Relaxed surfaces of SrY (P-3m1)

Miller indices refer to the conventional cell with roughly a = 3.9 Å, c = 13.0 Å. A slab's termination, or an adsorbate's site, needn't be the most stable one. Unless it was free, the lattice is the bulk crystal's, which may come from another functional.

A (0001) slab (2 Sr and 2 Y atoms, net moment 2.3 μB), relaxed in r2SCAN:
4
Lattice="3.8881 0 0 -1.944 3.3672 0 0 0 24.6025" pbc="T T F"
Sr 0 2.245 7.699
Y 1.944 1.122 10.917
Y 0 2.245 13.686
Sr 1.944 1.122 16.903

A (01-11) slab (8 Sr and 8 Y atoms, net moment 5.8 μB), relaxed in r2SCAN:
16
Lattice="3.8881 0 0 -1.944 13.2865 0 0 0 26.9576" pbc="T T F"
Sr 0 11.061 7.684
Y 1.944 7.763 8.234
Sr 1.944 2.108 8.705
Y 0 5.428 9.925
Y 0 8.74 11.05
Sr 1.944 12.151 11.058
Sr 0 2.794 12.345
Y 1.944 6.279 12.803
Y 1.944 9.568 14.155
Sr 0 13.053 14.612
Sr 1.944 3.695 15.9
Y 0 7.106 15.908
Y 0 10.418 17.033
Sr 0 0.452 18.252
Y 1.944 8.083 18.723
Sr 0 4.786 19.274

A (10-10) slab (8 Sr and 8 Y atoms, net moment 5.2 μB), relaxed in r2SCAN:
16
Lattice="3.8881 0 0 0 12.8528 0 0 0 26.6238" pbc="T T F"
Sr 1.944 2.237 7.23
Y 1.944 7.653 8.199
Sr 0 11.087 8.35
Y 0 4.965 9.247
Sr 0 1.734 10.821
Y 0 7.824 11.173
Sr 1.944 11.038 12.093
Y 1.944 5.01 12.232
Y 1.944 7.843 14.392
Sr 1.944 1.814 14.531
Y 0 5.029 15.451
Sr 0 11.118 15.803
Y 0 7.888 17.377
Sr 0 1.765 18.274
Y 1.944 5.2 18.425
Sr 1.944 10.616 19.394

A (01-19) slab (16 Sr and 16 Y atoms, net moment 6.9 μB), relaxed in r2SCAN with the first 12 atoms held:
32
Lattice="3.8881 0 0 -1.944 32.9173 0 0 0 28.6927" pbc="T T F"
Y 1.944 10.282 12.856
Sr 0 18.772 12.959
Sr 0 28.464 13.104
Y 0 4.036 13.208
Y 0 13.382 14.17
Sr 1.944 21.872 14.274
Sr 1.944 31.563 14.419
Y 1.944 7.136 14.522
Y 1.944 16.481 15.485
Sr 0 24.972 15.588
Sr 1.944 1.746 15.734
Y 0 10.236 15.837
Sr 0 5.002 7.121
Sr 1.944 8.49 8.627
Y 0 1.786 9.327
Sr 0 12.02 10.106
Y 1.944 4.586 10.346
Y 1.944 31.359 10.835
Sr 1.944 15.448 11.576
Y 0 7.323 11.695
Sr 1.944 24.881 11.705
Y 1.944 1.161 12.059
Y 0 19.357 16.634
Y 1.944 13.195 16.998
Sr 1.944 28.555 16.988
Sr 0 5.07 17.117
Y 1.944 22.076 17.858
Y 0 15.932 18.347
Sr 1.944 8.498 18.587
Y 1.944 18.732 19.365
Sr 0 12.028 20.065
Sr 1.944 15.516 21.572

A (01-19) slab (24 Sr and 24 Y atoms, net moment 14.3 μB), relaxed in r2SCAN with the first 12 atoms held:
48
Lattice="3.8881 0 0 -1.944 32.9173 0 0 0 33.9516" pbc="T T F"
Y 1.944 16.481 15.485
Sr 0 24.972 15.588
Sr 1.944 1.746 15.734
Y 0 10.236 15.837
Y 0 19.581 16.8
Sr 1.944 28.072 16.903
Sr 0 4.846 17.048
Y 1.944 13.336 17.152
Y 1.944 22.681 18.114
Sr 0 31.171 18.218
Sr 1.944 7.946 18.363
Y 0 16.436 18.467
Sr 0 5.022 7.047
Sr 1.944 8.466 8.486
Y 0 1.976 9.327
Sr 0 11.886 10.057
Y 1.944 4.773 10.359
Y 1.944 31.586 10.746
Sr 1.944 15.291 11.497
Y 0 7.557 11.708
Sr 1.944 24.636 11.664
Y 1.944 1.39 12.053
Sr 0 28.374 12.475
Sr 0 18.614 12.852
Y 1.944 10.4 12.967
Y 0 4.311 13.261
Y 0 13.382 14.183
Sr 1.944 21.757 14.365
Sr 1.944 31.447 14.352
Y 1.944 7.245 14.608
Y 0 25.672 19.343
Sr 0 1.47 19.6
Sr 0 11.16 19.587
Y 1.944 19.535 19.769
Y 1.944 28.607 20.691
Y 0 22.518 20.985
Sr 1.944 14.303 21.099
Sr 1.944 4.543 21.476
Y 0 31.528 21.899
Y 1.944 25.36 22.244
Sr 0 8.281 22.287
Sr 0 17.626 22.455
Y 0 1.331 23.206
Y 0 28.144 23.593
Sr 1.944 21.031 23.894
Y 1.944 30.941 24.625
Sr 0 24.451 25.466
Sr 1.944 27.895 26.904

A (01-18) slab (16 Sr and 16 Y atoms, net moment 9.7 μB), relaxed in r2SCAN with the first 14 atoms held:
32
Lattice="3.8881 0 0 0 29.8464 0 0 0 29.0222" pbc="T T F"
Sr 1.944 15.892 12.05
Sr 1.944 25.567 12.622
Y 1.944 10.453 13.023
Y 0 4.199 13.099
Sr 0 18.931 13.5
Sr 0 28.606 14.072
Y 1.944 7.237 14.549
Y 0 13.492 14.473
Sr 1.944 21.97 14.95
Sr 1.944 1.799 15.522
Y 1.944 16.531 15.923
Y 0 10.276 15.999
Sr 0 25.009 16.4
Sr 0 4.838 16.972
Sr 0 5.766 7.24
Sr 1.944 9.153 8.851
Y 0 2.125 9.064
Y 1.944 4.784 10.295
Y 0 28.603 10.431
Sr 0 12.544 10.484
Sr 0 22.112 11.127
Y 0 7.516 11.698
Y 1.944 1.407 11.758
Y 1.944 13.213 17.324
Y 0 19.323 17.264
Sr 1.944 28.464 17.895
Sr 1.944 8.185 18.539
Y 1.944 21.973 18.591
Y 0 15.945 18.727
Y 1.944 18.604 19.958
Sr 0 11.577 20.171
Sr 1.944 14.963 21.782

A (02-21) slab (14 Sr and 14 Y atoms, net moment 6.9 μB), relaxed in r2SCAN:
28
Lattice="3.8881 0 0 -1.944 25.9252 0 0 0 26.8876" pbc="T T F"
Sr 1.944 2.621 7.887
Y 1.944 7.544 8.08
Sr 0 10.921 8.07
Sr 0 15.22 9.638
Y 0 5.281 9.715
Sr 1.944 24.386 9.7
Y 0 20.918 9.803
Y 0 8.361 11.079
Y 1.944 18.366 11.193
Sr 0 2.24 11.572
Sr 1.944 11.775 11.609
Y 1.944 5.693 12.606
Y 1.944 21.513 12.705
Sr 1.944 15.54 13.439
Sr 0 24.878 13.449
Y 0 18.906 14.182
Y 1.944 8.8 14.282
Sr 1.944 2.718 15.279
Sr 0 12.253 15.316
Y 0 22.052 15.695
Y 0 6.132 15.808
Y 1.944 19.5 17.085
Y 0 9.213 17.173
Sr 0 16.032 17.187
Sr 1.944 25.198 17.25
Sr 0 3.572 18.818
Y 1.944 6.949 18.808
Sr 1.944 11.872 19

A (0 1 -1 11) slab (20 Sr and 20 Y atoms, net moment 11.1 μB), relaxed in r2SCAN with the first 20 atoms held:
40
Lattice="3.8881 0 0 -1.944 39.2054 0 0 0 29.2453" pbc="T T F"
Sr 0 18.46 12.115
Y 1.944 0.594 12.248
Y 1.944 9.982 12.582
Sr 1.944 31.321 12.714
Sr 1.944 21.641 13.219
Y 0 3.775 13.352
Y 0 13.163 13.686
Sr 0 34.502 13.818
Sr 0 24.822 14.323
Y 1.944 6.956 14.456
Y 1.944 16.344 14.789
Sr 1.944 37.683 14.922
Sr 1.944 28.003 15.427
Y 0 10.137 15.56
Y 0 19.525 15.893
Sr 1.944 1.659 16.026
Sr 0 31.185 16.531
Y 1.944 13.318 16.664
Y 1.944 22.706 16.997
Sr 0 4.84 17.13
Sr 0 4.3 7.222
Sr 1.944 7.872 8.436
Y 0 1.106 9.496
Sr 0 11.514 9.667
Y 1.944 3.983 10.458
Sr 1.944 15 10.949
Y 1.944 37.01 11.299
Y 0 6.904 11.574
Sr 0 27.732 11.627
Y 0 16.448 17.676
Sr 1.944 34.788 17.719
Y 0 25.64 18.01
Sr 1.944 8.259 18.283
Y 1.944 19.439 18.785
Y 1.944 28.415 19.017
Sr 0 11.763 19.547
Y 0 22.389 19.826
Y 1.944 25.265 20.718
Sr 1.944 15.402 20.796
Sr 0 18.993 22.011

A (0 1 -1 10) slab (18 Sr and 18 Y atoms, net moment 11.6 μB), relaxed in r2SCAN with the first 16 atoms held:
36
Lattice="3.8881 0 0 0 36.0412 0 0 0 28.4003" pbc="T T F"
Y 1.944 0.751 12.088
Sr 0 28.303 12.295
Sr 0 18.613 12.503
Y 1.944 10.124 12.709
Y 0 3.896 13.289
Sr 1.944 31.449 13.496
Sr 1.944 21.759 13.704
Y 0 13.27 13.91
Y 1.944 7.042 14.49
Sr 0 34.595 14.696
Sr 0 24.904 14.905
Y 1.944 16.416 15.111
Y 0 10.188 15.691
Sr 1.944 1.699 15.897
Sr 1.944 28.05 16.105
Y 0 19.562 16.312
Sr 0 4.88 7.35
Sr 1.944 8.404 8.647
Y 0 1.314 9.358
Sr 0 11.906 9.928
Y 1.944 4.076 10.449
Y 0 34.065 11.021
Sr 1.944 24.8 11.069
Sr 1.944 15.246 11.3
Y 0 7.013 11.605
Y 1.944 13.288 16.786
Sr 0 5.09 17.167
Y 1.944 22.45 17.402
Sr 0 31.602 17.353
Y 0 16.231 18.006
Sr 1.944 8.556 18.552
Y 0 25.238 18.554
Y 1.944 19.196 19.148
Sr 0 12.201 19.888
Y 0 22.076 20.093
Sr 1.944 15.731 21.236

A (0 1 -1 11) slab (20 Sr and 20 Y atoms, net moment 11 μB), relaxed in r2SCAN with the first 22 atoms held:
40
Lattice="3.8881 0 0 -1.944 39.2054 0 0 0 29.8829" pbc="T T F"
Sr 0 18.46 12.115
Y 1.944 0.594 12.248
Y 1.944 9.982 12.582
Sr 1.944 31.321 12.714
Sr 1.944 21.641 13.219
Y 0 3.775 13.352
Y 0 13.163 13.686
Sr 0 34.502 13.818
Sr 0 24.822 14.323
Y 1.944 6.956 14.456
Y 1.944 16.344 14.789
Sr 1.944 37.683 14.922
Sr 1.944 28.003 15.427
Y 0 10.137 15.56
Y 0 19.525 15.893
Sr 1.944 1.659 16.026
Sr 0 31.185 16.531
Y 1.944 13.318 16.664
Y 1.944 22.706 16.997
Sr 0 4.84 17.13
Sr 1.944 34.366 17.635
Y 0 16.499 17.767
Sr 0 4.793 7.578
Sr 1.944 8.376 8.58
Y 0 1.302 9.433
Sr 0 11.767 9.837
Y 1.944 3.914 10.591
Sr 1.944 15.156 11.017
Y 0 6.883 11.52
Sr 0 27.722 11.676
Sr 1.944 8.398 18.376
Y 0 25.525 18.483
Y 1.944 19.287 18.9
Y 1.944 28.572 19.125
Y 0 22.129 19.582
Sr 0 12.055 19.709
Sr 1.944 15.885 21.061
Y 1.944 24.242 21.393
Y 0 27.092 21.532
Sr 0 19.777 22.275

A (0 1 -1 11) slab (30 Sr and 30 Y atoms, net moment 17.5 μB), relaxed in r2SCAN with the first 21 atoms held:
60
Lattice="3.8881 0 0 -1.944 39.2054 0 0 0 35.4022" pbc="T T F"
Sr 1.944 37.683 14.922
Sr 1.944 28.003 15.427
Y 0 10.137 15.56
Y 0 19.525 15.893
Sr 1.944 1.659 16.026
Sr 0 31.185 16.531
Y 1.944 13.318 16.664
Y 1.944 22.706 16.997
Sr 0 4.84 17.13
Sr 1.944 34.366 17.635
Y 0 16.499 17.767
Y 0 25.887 18.101
Sr 1.944 8.021 18.234
Sr 0 37.547 18.739
Y 1.944 19.68 18.871
Y 1.944 29.069 19.205
Sr 0 11.202 19.338
Sr 0 1.522 19.842
Y 0 22.861 19.975
Y 0 32.25 20.309
Sr 1.944 14.383 20.441
Sr 0 4.459 7.1
Sr 1.944 7.976 8.49
Y 0 1.601 9.505
Sr 0 11.495 9.697
Y 1.944 4.334 10.505
Sr 1.944 14.933 10.91
Sr 0 27.167 11.517
Y 0 7.209 11.712
Sr 0 18.301 12.1
Y 1.944 1.214 12.34
Sr 1.944 30.772 12.486
Y 1.944 10.13 12.666
Sr 1.944 21.65 13.141
Y 0 4.066 13.443
Y 0 13.164 13.693
Sr 0 34.241 13.668
Sr 0 24.747 14.514
Y 1.944 7.117 14.589
Y 1.944 16.301 14.767
Sr 1.944 4.771 21.012
Y 1.944 26.023 21.02
Sr 0 17.687 21.611
Y 1.944 35.255 21.566
Y 0 29.04 22.067
Y 0 38.411 22.11
Sr 0 8.057 22.495
Sr 1.944 21.094 22.752
Sr 1.944 11.7 23.317
Y 1.944 31.927 23.259
Y 0 1.839 23.855
Sr 0 24.589 23.971
Y 0 34.692 24.526
Y 1.944 4.783 24.625
Y 1.944 37.549 24.614
Sr 1.944 28.184 25.28
Y 1.944 0.369 26.577
Sr 0 31.728 26.781
Y 0 3.258 27.027
Sr 1.944 35.702 27.672

A (01-17) slab (14 Sr and 14 Y atoms, net moment 7.6 μB), relaxed in r2SCAN with the first 16 atoms held:
28
Lattice="3.8881 0 0 -1.944 26.8467 0 0 0 31.0021" pbc="T T F"
Sr 1.944 16.119 12.536
Y 0 4.386 12.952
Y 1.944 10.636 13.214
Sr 1.944 25.75 13.63
Sr 0 19.075 14.148
Y 1.944 7.342 14.564
Y 0 13.592 14.826
Sr 1.944 1.859 15.242
Sr 1.944 22.031 15.76
Y 0 10.299 16.176
Y 1.944 16.548 16.438
Sr 0 4.815 16.854
Sr 0 24.987 17.372
Y 1.944 13.255 17.788
Y 0 19.504 18.05
Sr 1.944 7.772 18.466
Sr 0 6.535 7.343
Sr 1.944 9.736 9.056
Y 1.944 5.19 10.281
Sr 0 12.928 10.835
Y 1.944 1.831 11.554
Y 0 7.82 11.704
Y 0 16.071 19.298
Y 1.944 22.059 19.448
Sr 0 10.963 20.167
Y 1.944 18.701 20.721
Sr 1.944 14.155 21.946
Sr 0 17.355 23.659

A (01-17) slab (22 Sr and 22 Y atoms, net moment 11.4 μB), relaxed in r2SCAN with the first 16 atoms held:
44
Lattice="3.8881 0 0 -1.944 26.8467 0 0 0 37.4502" pbc="T T F"
Sr 1.944 22.031 15.76
Y 0 10.299 16.176
Y 1.944 16.548 16.438
Sr 0 4.815 16.854
Sr 0 24.987 17.372
Y 1.944 13.255 17.788
Y 0 19.504 18.05
Sr 1.944 7.772 18.466
Sr 0 1.097 18.984
Y 0 16.211 19.401
Y 1.944 22.461 19.662
Sr 0 10.728 20.078
Sr 1.944 4.053 20.596
Y 1.944 19.167 21.013
Y 0 25.417 21.274
Sr 1.944 13.684 21.69
Sr 0 4.096 8.381
Sr 1.944 8.386 8.363
Sr 0 12.125 10.073
Y 1.944 5.839 10.973
Y 1.944 2.269 11.43
Y 0 8.667 11.624
Sr 1.944 15.417 12.163
Sr 1.944 25.651 13.085
Y 0 4.494 13.358
Y 1.944 11.091 13.368
Sr 0 18.77 13.979
Y 1.944 7.556 14.422
Y 0 13.711 14.973
Sr 1.944 1.641 15.155
Sr 0 7.227 22.295
Y 0 22.004 22.477
Y 0 1.313 23.028
Sr 0 16.945 23.472
Y 1.944 4.374 24.092
Y 1.944 24.625 24.082
Sr 1.944 10.065 24.365
Sr 1.944 20.298 25.287
Y 1.944 0.202 25.826
Y 0 6.599 26.02
Y 0 3.03 26.477
Sr 0 23.59 27.377
Sr 0 0.483 29.087
Sr 1.944 4.773 29.069

A (01-16) slab (12 Sr and 12 Y atoms, net moment 7.2 μB), relaxed in r2SCAN with the first 10 atoms held:
24
Lattice="3.8881 0 0 0 23.9448 0 0 0 26.1767" pbc="T T F"
Sr 1.944 20.19 11.247
Sr 0 13.495 11.315
Y 0 7.979 11.622
Y 0 4.602 12.748
Sr 1.944 16.336 13.122
Sr 0 23.03 13.055
Y 1.944 10.82 13.429
Y 1.944 7.443 14.555
Sr 1.944 1.927 14.862
Sr 0 19.177 14.93
Sr 0 7.062 7.372
Y 0 2.967 8.452
Sr 1.944 10.314 9.253
Sr 0 17.003 9.338
Y 0 23.394 9.443
Y 1.944 5.386 10.048
Y 1.944 1.943 11.068
Y 0 13.479 15.109
Y 0 10.036 16.129
Y 1.944 15.973 16.734
Sr 1.944 22.364 16.838
Sr 0 5.107 16.924
Y 1.944 12.455 17.725
Sr 1.944 8.36 18.805

A (0 1 -1 10) slab (18 Sr and 18 Y atoms, net moment 8.8 μB), relaxed in r2SCAN with the first 19 atoms held:
36
Lattice="3.8881 0 0 0 36.0412 0 0 0 29.3947" pbc="T T F"
Y 1.944 0.751 12.088
Sr 0 28.303 12.295
Sr 0 18.613 12.503
Y 1.944 10.124 12.709
Y 0 3.896 13.289
Sr 1.944 31.449 13.496
Sr 1.944 21.759 13.704
Y 0 13.27 13.91
Y 1.944 7.042 14.49
Sr 0 34.595 14.696
Sr 0 24.904 14.905
Y 1.944 16.416 15.111
Y 0 10.188 15.691
Sr 1.944 1.699 15.897
Sr 1.944 28.05 16.105
Y 0 19.562 16.312
Y 1.944 13.334 16.892
Sr 0 4.845 17.098
Sr 0 31.196 17.306
Sr 0 5.064 7.539
Sr 1.944 8.611 8.666
Y 0 1.518 9.282
Sr 0 11.996 9.966
Y 1.944 4.098 10.523
Sr 1.944 24.757 11.126
Sr 1.944 15.308 11.267
Y 0 7.043 11.551
Y 1.944 22.335 17.931
Y 0 16.069 18.084
Sr 1.944 8.509 18.519
Y 0 25.301 18.595
Y 1.944 18.875 18.902
Sr 0 12.369 20.036
Y 0 21.008 20.77
Y 1.944 23.867 21.051
Sr 1.944 16.231 21.412

A (0 1 -1 10) slab (28 Sr and 28 Y atoms, net moment 16.2 μB), relaxed in r2SCAN with the first 17 atoms held:
56
Lattice="3.8881 0 0 0 36.0412 0 0 0 35.3985" pbc="T T F"
Y 1.944 16.416 15.111
Y 0 10.188 15.691
Sr 1.944 1.699 15.897
Sr 1.944 28.05 16.105
Y 0 19.562 16.312
Y 1.944 13.334 16.892
Sr 0 4.845 17.098
Sr 0 31.196 17.306
Y 1.944 22.708 17.513
Y 0 16.479 18.092
Sr 1.944 7.991 18.299
Sr 1.944 34.342 18.507
Y 0 25.853 18.713
Y 1.944 19.625 19.293
Sr 0 11.137 19.5
Sr 0 1.446 19.708
Y 1.944 28.999 19.914
Sr 0 4.886 7.075
Sr 1.944 8.34 8.609
Y 0 1.911 9.352
Sr 0 11.816 9.902
Y 1.944 4.594 10.465
Sr 1.944 24.112 10.918
Sr 1.944 15.192 11.209
Y 0 7.408 11.772
Sr 0 27.691 12.011
Y 1.944 1.426 12.169
Sr 0 18.524 12.42
Y 1.944 10.294 12.793
Sr 1.944 31.107 13.316
Y 0 4.216 13.391
Y 0 13.293 13.921
Sr 1.944 21.604 13.854
Sr 0 34.572 14.489
Y 1.944 7.214 14.634
Sr 0 24.83 14.823
Y 0 22.761 20.436
Sr 1.944 14.439 20.637
Sr 1.944 4.67 20.981
Y 0 31.965 21.26
Y 1.944 25.747 21.571
Y 1.944 35.103 21.904
Sr 0 17.712 22.026
Sr 0 7.929 22.567
Y 0 28.589 22.849
Sr 1.944 21.187 23.315
Sr 1.944 11.6 23.426
Y 0 1.642 23.729
Y 1.944 31.305 24.201
Y 0 34.16 24.379
Y 1.944 4.561 24.59
Sr 0 24.743 24.737
Y 1.944 0.09 26.398
Sr 1.944 28.253 26.35
Y 0 2.967 26.946
Sr 0 32.216 27.377

A (01-16) slab (12 Sr and 12 Y atoms, net moment 5.5 μB), relaxed in r2SCAN with the first 12 atoms held:
24
Lattice="3.8881 0 0 0 23.9448 0 0 0 29.7915" pbc="T T F"
Y 0 4.602 12.748
Sr 1.944 16.336 13.122
Sr 0 23.03 13.055
Y 1.944 10.82 13.429
Y 1.944 7.443 14.555
Sr 1.944 1.927 14.862
Sr 0 19.177 14.93
Y 0 13.661 15.236
Y 0 10.284 16.362
Sr 0 4.768 16.669
Sr 1.944 22.018 16.737
Y 1.944 16.502 17.044
Sr 0 7.112 7.274
Sr 1.944 10.193 9.231
Y 1.944 5.616 10.136
Y 1.944 2.155 11.166
Sr 0 13.28 11.198
Y 0 8.126 11.756
Y 1.944 12.978 18.035
Sr 1.944 7.824 18.593
Y 0 18.949 18.625
Y 0 15.488 19.655
Sr 0 10.91 20.56
Sr 1.944 13.992 22.518

A (10-13) slab (8 Sr and 8 Y atoms, net moment 6.5 μB), relaxed in r2SCAN:
16
Lattice="3.8881 0 0 1.944 16.3473 0 0 0 24.6163" pbc="T T F"
Sr 1.944 0.966 7.438
Y 1.944 4.65 8.271
Sr 3.888 11.53 8.716
Y 3.888 7.316 9.295
Sr 1.944 15.055 10.158
Y 3.888 2.607 10.507
Y 1.944 5.366 11.639
Sr 1.944 9.435 11.762
Sr 3.888 12.856 12.855
Y 1.944 0.578 12.977
Y 3.888 3.337 14.109
Sr 3.888 7.236 14.458
Y 1.944 14.975 15.321
Sr 1.944 10.762 15.9
Y 1.944 1.294 16.345
Sr 1.944 4.977 17.178

A (01-18) slab (16 Sr and 16 Y atoms, net moment 7.4 μB), relaxed in r2SCAN with the first 12 atoms held:
32
Lattice="3.8881 0 0 0 29.8464 0 0 0 27.0768" pbc="T T F"
Sr 0 28.606 11.649
Y 1.944 7.237 12.127
Y 0 13.492 12.05
Sr 1.944 21.97 12.527
Sr 1.944 1.799 13.099
Y 1.944 16.531 13.5
Y 0 10.276 13.577
Sr 0 25.009 13.977
Sr 0 4.838 14.549
Y 1.944 13.315 15.027
Y 0 19.57 14.95
Sr 1.944 28.047 15.427
Sr 0 11.869 7.849
Y 1.944 5.056 8.14
Sr 0 21.815 8.71
Sr 1.944 15.314 9.238
Y 0 7.848 9.31
Y 1.944 1.772 9.446
Sr 1.944 25.283 9.998
Y 0 4.435 10.796
Y 1.944 10.624 10.769
Sr 0 18.628 11.031
Sr 1.944 8.179 16.046
Y 0 16.183 16.308
Y 1.944 22.373 16.281
Sr 0 1.524 17.079
Y 0 25.035 17.631
Sr 0 11.493 17.838
Y 1.944 18.96 17.767
Sr 1.944 4.992 18.367
Y 0 21.751 18.937
Sr 1.944 14.939 19.228
